Relaxed structures from a DFT study of these cases:
- a 2-atom W cluster on fluorinated α-Al2O3(0001), with 15.3 bridging F per nm²
- a single W adatom on fluorinated α-Al2O3(0001), with 15.3 bridging F per nm²
- a 3-atom W cluster on fluorinated α-Al2O3(0001), with 15.3 bridging F per nm²
- a 4-atom W cluster on fluorinated α-Al2O3(0001), with 15.3 bridging F per nm²
- a 5-atom W cluster on fluorinated α-Al2O3(0001), with 15.3 bridging F per nm²
- a 6-atom W cluster on fluorinated α-Al2O3(0001), with 15.3 bridging F per nm²

They can include metastable forms and reference structures, such as a clean host or a free molecule. Learned potentials proposed many of the starting structures, and made any amorphous part.

A slab (Al42F42O42W2), relaxed in r2SCAN+rVV10 with the first 28 atoms held:
128
Lattice="12.5758 0 0 -6.2879 10.891 0 0 0 24.8" pbc="T T F"
F 10.911 0.64 2
F 1.388 1.123 2
F 3.873 1.349 2
F 6.419 2.195 2
F 9.472 2.679 2
F -0.618 2.905 2
F 1.928 3.751 2
F 4.981 4.235 2
F 7.466 4.461 2
F -2.564 5.307 2
F 0.489 5.791 2
F 2.975 6.017 2
F 5.521 6.863 2
F -4.002 7.347 2
F -1.516 7.573 2
F 1.03 8.419 2
F 4.082 8.903 2
F 6.568 9.129 2
F -3.462 9.975 2
F -0.409 10.458 2
F 2.077 10.684 2
Al 5.39 1.037 2.824
Al 0.899 2.593 2.824
Al 8.984 4.149 2.824
Al 4.492 5.705 2.824
Al 0.001 7.261 2.824
Al -4.49 8.817 2.824
Al 3.594 10.373 2.824
Al 2.696 0.519 3.153
Al 10.78 2.075 3.152
Al 6.289 3.631 3.152
Al 1.797 5.186 3.153
Al -2.694 6.742 3.153
Al 5.391 8.298 3.152
Al 0.899 9.854 3.152
O 4.279 0.076 4.065
O 6.778 0.556 4.065
O 9.605 0.924 4.065
O -0.212 1.632 4.065
O 2.286 2.111 4.066
O 5.113 2.48 4.066
O 7.873 3.188 4.065
O 10.371 3.668 4.066
O 0.621 4.035 4.065
O 3.381 4.744 4.065
O 5.88 5.223 4.065
O 8.707 5.591 4.066
O -1.11 6.3 4.066
O 1.389 6.78 4.066
O 4.216 7.147 4.066
O 6.975 7.856 4.066
O -3.103 8.336 4.066
O -0.275 8.703 4.067
O 2.483 9.412 4.066
O 4.982 9.891 4.066
O -4.767 10.259 4.066
Al 0.001 0 4.88
Al 8.085 1.556 4.878
Al 3.593 3.112 4.881
Al -0.898 4.668 4.881
Al 7.187 6.223 4.881
Al 2.697 7.779 4.882
Al -1.796 9.335 4.881
Al 5.389 1.04 5.424
Al 0.899 2.593 5.425
Al 8.984 4.15 5.426
Al 4.492 5.704 5.425
Al 0.002 7.26 5.427
Al -4.49 8.816 5.426
Al 3.594 10.371 5.424
O 8.36 0.114 6.237
O 11.188 0.482 6.242
O 1.112 0.961 6.242
O 3.869 1.669 6.241
O 6.697 2.039 6.241
O 9.198 2.516 6.241
O -0.622 3.223 6.241
O 2.205 3.593 6.241
O 4.706 4.072 6.24
O 7.464 4.78 6.241
O -2.285 5.149 6.241
O 0.214 5.627 6.24
O 2.971 6.334 6.239
O 5.802 6.705 6.236
O 8.301 7.184 6.24
O -1.519 7.892 6.241
O 1.31 8.264 6.243
O 3.808 8.74 6.241
O 6.563 9.447 6.241
O -3.183 9.818 6.241
O -0.685 10.299 6.238
Al 2.697 0.518 7.164
Al 10.781 2.075 7.16
Al 6.288 3.633 7.164
Al 1.796 5.184 7.164
Al -2.693 6.742 7.164
Al 5.392 8.293 7.158
Al 0.894 9.857 7.151
Al 0.003 0 7.474
Al 8.082 1.56 7.471
Al 3.594 3.112 7.477
Al -0.898 4.667 7.477
Al 7.188 6.224 7.477
Al 2.697 7.77 7.48
Al -1.795 9.334 7.478
F 7.061 0.401 8.309
F 9.596 1.238 8.312
F -0.488 1.464 8.312
F 2.564 1.957 8.308
F 5.109 2.796 8.307
F 7.6 3.024 8.31
F -1.927 3.51 8.308
F 0.616 4.35 8.308
F 3.106 4.579 8.31
F 6.158 5.07 8.309
F 8.702 5.909 8.309
F -1.384 6.134 8.31
F 1.662 6.622 8.306
F 4.218 7.458 8.299
F 6.704 7.697 8.304
F -2.823 8.18 8.31
F -0.274 9.026 8.305
F 2.228 9.265 8.297
F 5.254 9.739 8.311
F -4.773 10.578 8.31
F -2.279 10.804 8.308
W 3.257 9.787 10.934
W 2.907 8.253 12.332

A slab (Al42F42O42W2), relaxed in r2SCAN+rVV10 with the first 28 atoms held:
128
Lattice="12.5758 0 0 -6.2879 10.891 0 0 0 24.8" pbc="T T F"
F 10.911 0.64 2
F 1.388 1.123 2
F 3.873 1.349 2
F 6.419 2.195 2
F 9.472 2.679 2
F -0.618 2.905 2
F 1.928 3.751 2
F 4.981 4.235 2
F 7.466 4.461 2
F -2.564 5.307 2
F 0.489 5.791 2
F 2.975 6.017 2
F 5.521 6.863 2
F -4.002 7.347 2
F -1.516 7.573 2
F 1.03 8.419 2
F 4.082 8.903 2
F 6.568 9.129 2
F -3.462 9.975 2
F -0.409 10.458 2
F 2.077 10.684 2
Al 5.39 1.037 2.824
Al 0.899 2.593 2.824
Al 8.984 4.149 2.824
Al 4.492 5.705 2.824
Al 0.001 7.261 2.824
Al -4.49 8.817 2.824
Al 3.594 10.373 2.824
Al 2.696 0.519 3.153
Al 10.78 2.075 3.153
Al 6.288 3.63 3.152
Al 1.797 5.186 3.153
Al -2.694 6.742 3.152
Al 5.39 8.299 3.152
Al 0.899 9.854 3.153
O 4.28 0.076 4.066
O 6.778 0.556 4.065
O 9.605 0.924 4.066
O -0.212 1.632 4.066
O 2.286 2.112 4.066
O 5.114 2.48 4.066
O 7.873 3.188 4.066
O 10.371 3.668 4.066
O 0.622 4.036 4.066
O 3.382 4.744 4.066
O 5.88 5.224 4.066
O 8.706 5.592 4.065
O -1.11 6.3 4.067
O 1.388 6.779 4.066
O 4.215 7.147 4.066
O 6.975 7.856 4.065
O -3.103 8.335 4.066
O -0.277 8.703 4.066
O 2.483 9.412 4.066
O 4.982 9.892 4.066
O -4.768 10.259 4.066
Al 0.001 0.001 4.882
Al 8.085 1.555 4.882
Al 3.594 3.112 4.882
Al -0.897 4.667 4.881
Al 7.187 6.223 4.877
Al 2.695 7.78 4.882
Al -1.796 9.336 4.882
Al 5.391 1.038 5.426
Al 0.899 2.593 5.427
Al 8.983 4.146 5.424
Al 4.491 5.705 5.426
Al 0.001 7.262 5.427
Al -4.49 8.818 5.425
Al 3.594 10.373 5.425
O 8.362 0.113 6.241
O 11.189 0.482 6.242
O 1.113 0.961 6.241
O 3.87 1.67 6.24
O 6.697 2.039 6.242
O 9.197 2.517 6.242
O -0.622 3.225 6.242
O 2.206 3.596 6.241
O 4.706 4.074 6.242
O 7.464 4.78 6.242
O -2.287 5.148 6.24
O 0.213 5.629 6.243
O 2.972 6.337 6.242
O 5.8 6.707 6.242
O 8.299 7.184 6.241
O -1.52 7.893 6.245
O 1.308 8.262 6.242
O 3.807 8.741 6.241
O 6.565 9.447 6.241
O -3.182 9.817 6.242
O -0.682 10.296 6.24
Al 2.697 0.521 7.163
Al 10.78 2.075 7.165
Al 6.287 3.628 7.164
Al 1.797 5.187 7.165
Al -2.692 6.737 7.151
Al 5.387 8.301 7.158
Al 0.901 9.854 7.165
Al 0 0.002 7.479
Al 8.085 1.556 7.478
Al 3.592 3.112 7.479
Al -0.897 4.667 7.478
Al 7.185 6.219 7.47
Al 2.696 7.779 7.478
Al -1.79 9.343 7.479
F 7.056 0.401 8.31
F 9.6 1.243 8.31
F -0.484 1.47 8.31
F 2.561 1.957 8.308
F 5.108 2.798 8.31
F 7.6 3.026 8.31
F -1.929 3.515 8.309
F 0.617 4.356 8.312
F 3.109 4.582 8.31
F 6.159 5.07 8.311
F 8.701 5.916 8.313
F -1.389 6.139 8.308
F 1.667 6.625 8.311
F 4.214 7.465 8.308
F 6.706 7.692 8.313
F -2.833 8.183 8.31
F -0.279 9.019 8.309
F 2.213 9.249 8.31
F 5.262 9.734 8.31
F -4.77 10.567 8.303
F -2.276 10.813 8.302
W -4.087 8.512 10.929
W -3.46 9.884 12.396

A slab (Al42F42O42W2), relaxed in PBEsol with the first 28 atoms held:
128
Lattice="12.5758 0 0 -6.2879 10.891 0 0 0 24.8" pbc="T T F"
F 10.911 0.64 2
F 1.388 1.123 2
F 3.873 1.349 2
F 6.419 2.195 2
F 9.472 2.679 2
F -0.618 2.905 2
F 1.928 3.751 2
F 4.981 4.235 2
F 7.466 4.461 2
F -2.564 5.307 2
F 0.489 5.791 2
F 2.975 6.017 2
F 5.521 6.863 2
F -4.002 7.347 2
F -1.516 7.573 2
F 1.03 8.419 2
F 4.082 8.903 2
F 6.568 9.129 2
F -3.462 9.975 2
F -0.409 10.458 2
F 2.077 10.684 2
Al 5.39 1.037 2.824
Al 0.899 2.593 2.824
Al 8.984 4.149 2.824
Al 4.492 5.705 2.824
Al 0.001 7.261 2.824
Al -4.49 8.817 2.824
Al 3.594 10.373 2.824
Al 2.696 0.519 3.167
Al 10.78 2.075 3.168
Al 6.289 3.63 3.168
Al 1.797 5.186 3.167
Al -2.694 6.742 3.168
Al 5.391 8.298 3.167
Al 0.899 9.854 3.168
O 4.28 0.077 4.079
O 6.777 0.556 4.08
O 9.605 0.923 4.081
O -0.211 1.633 4.079
O 2.286 2.112 4.08
O 5.114 2.479 4.079
O 7.874 3.188 4.081
O 10.37 3.667 4.081
O 0.623 4.035 4.079
O 3.382 4.745 4.079
O 5.878 5.224 4.079
O 8.708 5.59 4.079
O -1.109 6.301 4.079
O 1.387 6.779 4.08
O 4.215 7.147 4.079
O 6.975 7.857 4.079
O -3.104 8.336 4.079
O -0.276 8.702 4.079
O 2.484 9.413 4.08
O 4.98 9.891 4.079
O -4.767 10.258 4.08
Al 0.001 0 4.901
Al 8.084 1.555 4.909
Al 3.595 3.112 4.903
Al -0.897 4.668 4.903
Al 7.187 6.223 4.903
Al 2.695 7.779 4.904
Al -1.795 9.336 4.904
Al 5.39 1.037 5.439
Al 0.902 2.593 5.437
Al 8.982 4.148 5.44
Al 4.492 5.705 5.439
Al 0 7.261 5.439
Al -4.49 8.816 5.439
Al 3.592 10.373 5.439
O 8.361 0.114 6.268
O 11.191 0.483 6.263
O 1.113 0.96 6.265
O 3.869 1.669 6.264
O 6.697 2.04 6.265
O 9.197 2.514 6.271
O -0.62 3.225 6.262
O 2.207 3.595 6.264
O 4.705 4.072 6.263
O 7.461 4.782 6.263
O -2.285 5.149 6.265
O 0.214 5.627 6.265
O 2.971 6.337 6.265
O 5.799 6.708 6.264
O 8.299 7.183 6.264
O -1.522 7.891 6.264
O 1.309 8.263 6.264
O 3.808 8.74 6.265
O 6.563 9.448 6.265
O -3.184 9.818 6.265
O -0.686 10.293 6.262
Al 2.697 0.519 7.191
Al 10.785 2.077 7.178
Al 6.288 3.633 7.19
Al 1.797 5.186 7.191
Al -2.695 6.742 7.192
Al 5.389 8.297 7.189
Al 0.897 9.853 7.192
Al 0.004 -0.001 7.503
Al 8.077 1.557 7.52
Al 3.594 3.112 7.506
Al -0.898 4.668 7.508
Al 7.186 6.224 7.507
Al 2.694 7.78 7.507
Al -1.796 9.334 7.507
F 7.039 0.397 8.342
F 7.6 3.037 8.345
F -1.926 3.505 8.348
F 6.151 5.072 8.348
F 8.702 5.909 8.35
F 6.701 7.697 8.35
F -0.28 9.014 8.347
F 9.609 1.226 8.354
F -0.485 1.469 8.351
F 2.562 1.956 8.35
F 5.11 2.798 8.35
F 0.618 4.351 8.35
F 3.108 4.583 8.35
F -1.384 6.138 8.351
F 1.664 6.623 8.35
F 4.212 7.466 8.351
F -2.829 8.179 8.35
F 2.212 9.252 8.351
F 5.257 9.739 8.353
F -4.771 10.576 8.351
F -2.281 10.805 8.35
W 9.682 0.906 11.317
W 8.031 1.539 12.31

A slab (Al42F42O42W2), relaxed in rev-vdW-DF2 with the first 28 atoms held:
128
Lattice="12.5758 0 0 -6.2879 10.891 0 0 0 24.8" pbc="T T F"
F 10.911 0.64 2
F 1.388 1.123 2
F 3.873 1.349 2
F 6.419 2.195 2
F 9.472 2.679 2
F -0.618 2.905 2
F 1.928 3.751 2
F 4.981 4.235 2
F 7.466 4.461 2
F -2.564 5.307 2
F 0.489 5.791 2
F 2.975 6.017 2
F 5.521 6.863 2
F -4.002 7.347 2
F -1.516 7.573 2
F 1.03 8.419 2
F 4.082 8.903 2
F 6.568 9.129 2
F -3.462 9.975 2
F -0.409 10.458 2
F 2.077 10.684 2
Al 5.39 1.037 2.824
Al 0.899 2.593 2.824
Al 8.984 4.149 2.824
Al 4.492 5.705 2.824
Al 0.001 7.261 2.824
Al -4.49 8.817 2.824
Al 3.594 10.373 2.824
Al 2.696 0.519 3.176
Al 10.78 2.075 3.176
Al 6.289 3.63 3.176
Al 1.797 5.186 3.176
Al -2.694 6.742 3.176
Al 5.39 8.298 3.176
Al 0.899 9.854 3.176
O 4.279 0.077 4.09
O 6.778 0.555 4.09
O 9.605 0.924 4.09
O -0.211 1.632 4.089
O 2.287 2.112 4.09
O 5.114 2.48 4.09
O 7.873 3.188 4.091
O 10.371 3.667 4.091
O 0.623 4.036 4.09
O 3.381 4.744 4.09
O 5.88 5.224 4.09
O 8.707 5.592 4.09
O -1.11 6.3 4.09
O 1.388 6.779 4.09
O 4.215 7.148 4.09
O 6.974 7.856 4.09
O -3.103 8.335 4.09
O -0.276 8.703 4.09
O 2.483 9.412 4.09
O 4.981 9.891 4.089
O -4.767 10.259 4.09
Al 0.001 0 4.915
Al 8.084 1.555 4.921
Al 3.595 3.112 4.918
Al -0.897 4.668 4.918
Al 7.187 6.223 4.918
Al 2.695 7.779 4.918
Al -1.795 9.335 4.918
Al 5.39 1.037 5.457
Al 0.902 2.594 5.455
Al 8.982 4.149 5.458
Al 4.492 5.705 5.457
Al 0 7.261 5.458
Al -4.49 8.816 5.457
Al 3.592 10.372 5.457
O 8.359 0.113 6.287
O 11.191 0.485 6.282
O 1.115 0.96 6.286
O 3.868 1.668 6.286
O 6.697 2.042 6.285
O 9.199 2.514 6.289
O -0.621 3.224 6.283
O 2.207 3.597 6.286
O 4.707 4.072 6.286
O 7.46 4.781 6.285
O -2.286 5.151 6.287
O 0.215 5.627 6.287
O 2.97 6.336 6.287
O 5.798 6.709 6.286
O 8.3 7.183 6.286
O -1.523 7.89 6.286
O 1.308 8.264 6.286
O 3.809 8.74 6.287
O 6.562 9.447 6.286
O -3.184 9.82 6.287
O -0.684 10.293 6.283
Al 2.698 0.519 7.216
Al 10.785 2.077 7.2
Al 6.288 3.632 7.216
Al 1.797 5.186 7.217
Al -2.695 6.741 7.217
Al 5.389 8.297 7.214
Al 0.897 9.854 7.215
Al 0.004 0 7.532
Al 8.077 1.557 7.545
Al 3.594 3.112 7.537
Al -0.899 4.668 7.538
Al 7.186 6.224 7.537
Al 2.694 7.78 7.538
Al -1.796 9.334 7.538
F 7.025 0.404 8.367
F 9.611 1.21 8.371
F -0.476 1.477 8.379
F 2.551 1.961 8.38
F 5.112 2.785 8.38
F 7.612 3.043 8.373
F -1.941 3.509 8.375
F 0.62 4.337 8.38
F 3.118 4.591 8.38
F 6.14 5.076 8.379
F 8.704 5.895 8.38
F -1.374 6.145 8.381
F 1.652 6.628 8.38
F 4.213 7.455 8.382
F 6.711 7.705 8.379
F -2.841 8.184 8.38
F -0.277 9.002 8.377
F 2.223 9.262 8.379
F 5.244 9.745 8.381
F -4.769 10.564 8.381
F -2.271 10.813 8.38
W 9.669 0.669 11.294
W 7.989 1.319 12.243

A slab (Al42F42O42W2), relaxed in PBEsol with the first 28 atoms held:
128
Lattice="12.5758 0 0 -6.2879 10.891 0 0 0 24.8" pbc="T T F"
F 10.911 0.64 2
F 1.388 1.123 2
F 3.873 1.349 2
F 6.419 2.195 2
F 9.472 2.679 2
F -0.618 2.905 2
F 1.928 3.751 2
F 4.981 4.235 2
F 7.466 4.461 2
F -2.564 5.307 2
F 0.489 5.791 2
F 2.975 6.017 2
F 5.521 6.863 2
F -4.002 7.347 2
F -1.516 7.573 2
F 1.03 8.419 2
F 4.082 8.903 2
F 6.568 9.129 2
F -3.462 9.975 2
F -0.409 10.458 2
F 2.077 10.684 2
Al 5.39 1.037 2.824
Al 0.899 2.593 2.824
Al 8.984 4.149 2.824
Al 4.492 5.705 2.824
Al 0.001 7.261 2.824
Al -4.49 8.817 2.824
Al 3.594 10.373 2.824
Al 2.696 0.519 3.168
Al 10.78 2.075 3.167
Al 6.289 3.631 3.167
Al 1.797 5.187 3.168
Al -2.694 6.742 3.168
Al 5.391 8.298 3.167
Al 0.899 9.854 3.168
O 4.28 0.077 4.079
O 6.777 0.556 4.079
O 9.606 0.923 4.079
O -0.211 1.633 4.079
O 2.286 2.112 4.079
O 5.114 2.479 4.08
O 7.874 3.189 4.079
O 10.37 3.668 4.079
O 0.622 4.034 4.079
O 3.382 4.745 4.079
O 5.879 5.223 4.079
O 8.707 5.59 4.079
O -1.109 6.301 4.079
O 1.388 6.78 4.081
O 4.216 7.147 4.08
O 6.976 7.857 4.079
O -3.104 8.335 4.079
O -0.275 8.703 4.081
O 2.484 9.412 4.081
O 4.98 9.891 4.08
O -4.767 10.258 4.08
Al 0.001 0 4.903
Al 8.085 1.556 4.901
Al 3.594 3.112 4.904
Al -0.897 4.668 4.904
Al 7.187 6.223 4.904
Al 2.696 7.779 4.907
Al -1.796 9.335 4.904
Al 5.389 1.039 5.438
Al 0.899 2.593 5.439
Al 8.984 4.15 5.439
Al 4.492 5.704 5.439
Al 0.002 7.261 5.44
Al -4.49 8.816 5.44
Al 3.594 10.371 5.439
O 8.36 0.114 6.264
O 11.189 0.483 6.265
O 1.113 0.959 6.264
O 3.869 1.669 6.264
O 6.698 2.04 6.264
O 9.198 2.515 6.265
O -0.622 3.224 6.264
O 2.207 3.595 6.264
O 4.706 4.071 6.264
O 7.462 4.78 6.265
O -2.284 5.151 6.264
O 0.214 5.626 6.264
O 2.971 6.335 6.264
O 5.802 6.706 6.263
O 8.3 7.183 6.265
O -1.52 7.893 6.265
O 1.31 8.263 6.27
O 3.808 8.738 6.266
O 6.563 9.449 6.266
O -3.183 9.818 6.265
O -0.685 10.296 6.263
Al 2.697 0.518 7.192
Al 10.781 2.075 7.189
Al 6.288 3.632 7.191
Al 1.796 5.184 7.192
Al -2.693 6.742 7.192
Al 5.392 8.295 7.189
Al 0.895 9.856 7.184
Al 0.002 0.001 7.505
Al 8.084 1.559 7.503
Al 3.594 3.112 7.507
Al -0.898 4.667 7.507
Al 7.189 6.224 7.508
Al 2.697 7.772 7.514
Al -1.795 9.335 7.509
F -1.93 3.51 8.35
F 0.618 4.348 8.349
F 3.109 4.582 8.35
F 6.155 5.069 8.349
F 1.659 6.62 8.347
F 4.22 7.458 8.345
F 6.705 7.697 8.347
F -0.274 9.022 8.347
F 7.058 0.4 8.351
F 9.599 1.239 8.353
F -0.486 1.47 8.352
F 2.562 1.956 8.35
F 5.111 2.796 8.35
F 7.6 3.028 8.35
F 8.705 5.907 8.35
F -1.382 6.138 8.35
F -2.826 8.179 8.351
F 2.221 9.259 8.353
F 5.255 9.738 8.355
F -4.771 10.575 8.35
F -2.28 10.806 8.351
W 3.088 9.679 11.26
W 2.768 8.207 12.619

A slab (Al42F42O42W2), relaxed in rev-vdW-DF2 with the first 28 atoms held:
128
Lattice="12.5758 0 0 -6.2879 10.891 0 0 0 24.8" pbc="T T F"
F 10.911 0.64 2
F 1.388 1.123 2
F 3.873 1.349 2
F 6.419 2.195 2
F 9.472 2.679 2
F -0.618 2.905 2
F 1.928 3.751 2
F 4.981 4.235 2
F 7.466 4.461 2
F -2.564 5.307 2
F 0.489 5.791 2
F 2.975 6.017 2
F 5.521 6.863 2
F -4.002 7.347 2
F -1.516 7.573 2
F 1.03 8.419 2
F 4.082 8.903 2
F 6.568 9.129 2
F -3.462 9.975 2
F -0.409 10.458 2
F 2.077 10.684 2
Al 5.39 1.037 2.824
Al 0.899 2.593 2.824
Al 8.984 4.149 2.824
Al 4.492 5.705 2.824
Al 0.001 7.261 2.824
Al -4.49 8.817 2.824
Al 3.594 10.373 2.824
Al 2.696 0.519 3.176
Al 10.78 2.075 3.176
Al 6.289 3.631 3.176
Al 1.797 5.186 3.176
Al -2.694 6.742 3.176
Al 5.391 8.298 3.176
Al 0.899 9.854 3.176
O 4.279 0.076 4.09
O 6.778 0.556 4.089
O 9.606 0.924 4.09
O -0.212 1.632 4.09
O 2.287 2.112 4.09
O 5.114 2.48 4.09
O 7.873 3.188 4.09
O 10.371 3.667 4.09
O 0.622 4.036 4.09
O 3.381 4.744 4.09
O 5.88 5.223 4.09
O 8.706 5.591 4.09
O -1.11 6.3 4.09
O 1.389 6.78 4.09
O 4.215 7.147 4.09
O 6.975 7.856 4.09
O -3.103 8.335 4.09
O -0.276 8.704 4.091
O 2.483 9.412 4.09
O 4.982 9.891 4.09
O -4.767 10.259 4.09
Al 0.001 0 4.917
Al 8.085 1.556 4.915
Al 3.593 3.112 4.918
Al -0.897 4.668 4.918
Al 7.187 6.224 4.919
Al 2.696 7.779 4.92
Al -1.796 9.335 4.919
Al 5.389 1.039 5.456
Al 0.9 2.593 5.457
Al 8.983 4.15 5.457
Al 4.492 5.704 5.457
Al 0.001 7.26 5.458
Al -4.49 8.816 5.458
Al 3.594 10.371 5.456
O 8.359 0.113 6.283
O 11.188 0.484 6.287
O 1.114 0.959 6.286
O 3.868 1.668 6.286
O 6.697 2.041 6.286
O 9.199 2.515 6.286
O -0.623 3.223 6.286
O 2.206 3.596 6.285
O 4.707 4.072 6.286
O 7.461 4.779 6.286
O -2.285 5.152 6.286
O 0.216 5.626 6.285
O 2.97 6.334 6.285
O 5.801 6.707 6.284
O 8.302 7.183 6.286
O -1.52 7.891 6.287
O 1.309 8.264 6.289
O 3.81 8.738 6.285
O 6.562 9.447 6.287
O -3.183 9.819 6.287
O -0.683 10.296 6.284
Al 2.697 0.518 7.217
Al 10.781 2.075 7.213
Al 6.288 3.632 7.216
Al 1.796 5.185 7.217
Al -2.693 6.742 7.217
Al 5.391 8.295 7.213
Al 0.896 9.856 7.206
Al 0.003 0 7.535
Al 8.083 1.559 7.532
Al 3.594 3.112 7.538
Al -0.898 4.667 7.538
Al 7.188 6.224 7.539
Al 2.697 7.772 7.542
Al -1.794 9.335 7.54
F 7.046 0.404 8.38
F 9.601 1.226 8.381
F -0.478 1.476 8.383
F 2.55 1.96 8.38
F 5.112 2.784 8.38
F 7.611 3.035 8.38
F -1.942 3.514 8.38
F 0.62 4.336 8.379
F 3.119 4.591 8.379
F 6.143 5.074 8.379
F 8.707 5.894 8.38
F -1.371 6.146 8.38
F 1.647 6.627 8.376
F 4.221 7.444 8.371
F 6.714 7.706 8.376
F -2.837 8.184 8.381
F -0.271 9.008 8.375
F 2.233 9.269 8.373
F 5.242 9.742 8.382
F -4.769 10.561 8.38
F -2.269 10.815 8.38
W 3.168 9.796 11.233
W 2.837 8.273 12.544

A slab (Al42F42O42W3, net moment 2 μB), relaxed in r2SCAN+rVV10 with the first 28 atoms held:
129
Lattice="12.5758 0 0 -6.2879 10.891 0 0 0 24.8" pbc="T T F"
F 10.911 0.64 2
F 1.388 1.123 2
F 3.873 1.349 2
F 6.419 2.195 2
F 9.472 2.679 2
F -0.618 2.905 2
F 1.928 3.751 2
F 4.981 4.235 2
F 7.466 4.461 2
F -2.564 5.307 2
F 0.489 5.791 2
F 2.975 6.017 2
F 5.521 6.863 2
F -4.002 7.347 2
F -1.516 7.573 2
F 1.03 8.419 2
F 4.082 8.903 2
F 6.568 9.129 2
F -3.462 9.975 2
F -0.409 10.458 2
F 2.077 10.684 2
Al 5.39 1.037 2.824
Al 0.899 2.593 2.824
Al 8.984 4.149 2.824
Al 4.492 5.705 2.824
Al 0.001 7.261 2.824
Al -4.49 8.817 2.824
Al 3.594 10.373 2.824
Al 2.695 0.518 3.151
Al 10.781 2.075 3.151
Al 6.289 3.631 3.15
Al 1.797 5.186 3.151
Al -2.693 6.742 3.151
Al 5.39 8.298 3.15
Al 0.899 9.854 3.151
O 4.28 0.077 4.065
O 6.778 0.558 4.066
O 9.605 0.924 4.065
O -0.21 1.631 4.064
O 2.287 2.112 4.065
O 5.114 2.48 4.067
O 7.872 3.188 4.065
O 10.371 3.667 4.066
O 0.623 4.035 4.065
O 3.382 4.744 4.064
O 5.88 5.224 4.065
O 8.706 5.591 4.065
O -1.109 6.299 4.065
O 1.389 6.78 4.065
O 4.215 7.147 4.066
O 6.974 7.856 4.064
O -3.103 8.336 4.064
O -0.276 8.704 4.065
O 2.484 9.412 4.065
O 4.981 9.891 4.065
O -4.768 10.259 4.065
Al 0.001 0 4.881
Al 8.087 1.556 4.878
Al 3.592 3.112 4.879
Al -0.896 4.667 4.884
Al 7.188 6.225 4.879
Al 2.694 7.78 4.881
Al -1.795 9.335 4.88
Al 5.391 1.037 5.425
Al 0.899 2.593 5.425
Al 8.986 4.149 5.425
Al 4.491 5.708 5.423
Al 0.001 7.259 5.425
Al -4.491 8.817 5.424
Al 3.595 10.371 5.425
O 8.36 0.111 6.237
O 11.191 0.482 6.238
O 1.114 0.96 6.241
O 3.872 1.67 6.243
O 6.699 2.04 6.248
O 9.193 2.517 6.243
O -0.619 3.224 6.238
O 2.207 3.594 6.241
O 4.703 4.074 6.238
O 7.464 4.777 6.241
O -2.284 5.15 6.238
O 0.214 5.628 6.242
O 2.971 6.336 6.241
O 5.799 6.704 6.243
O 8.298 7.184 6.237
O -1.519 7.893 6.239
O 1.308 8.261 6.24
O 3.808 8.74 6.241
O 6.565 9.447 6.241
O -3.183 9.818 6.24
O -0.684 10.296 6.241
Al 6.28 3.634 7.143
Al 2.696 0.518 7.164
Al 10.784 2.074 7.163
Al 1.796 5.186 7.164
Al -2.692 6.742 7.159
Al 5.39 8.299 7.165
Al 0.898 9.85 7.163
Al 0.002 -0.001 7.476
Al 8.093 1.544 7.472
Al 3.591 3.111 7.475
Al -0.898 4.667 7.483
Al 7.188 6.227 7.476
Al 2.696 7.778 7.477
Al -1.796 9.335 7.475
F 7.054 0.401 8.308
F 9.607 1.225 8.296
F -0.481 1.469 8.309
F 2.567 1.956 8.311
F 5.112 2.803 8.309
F 7.595 3.017 8.332
F -1.933 3.507 8.295
F 0.62 4.351 8.308
F 3.11 4.581 8.309
F 6.162 5.061 8.308
F 8.706 5.909 8.296
F -1.381 6.141 8.307
F 1.666 6.624 8.31
F 4.211 7.465 8.309
F 6.702 7.693 8.31
F -2.826 8.18 8.308
F -0.282 9.02 8.309
F 2.209 9.248 8.308
F 5.26 9.736 8.309
F -4.771 10.576 8.309
F -2.28 10.804 8.309
W 7.939 3.454 11.031
W 9.382 4.984 11.856
W 9.857 2.792 12.024
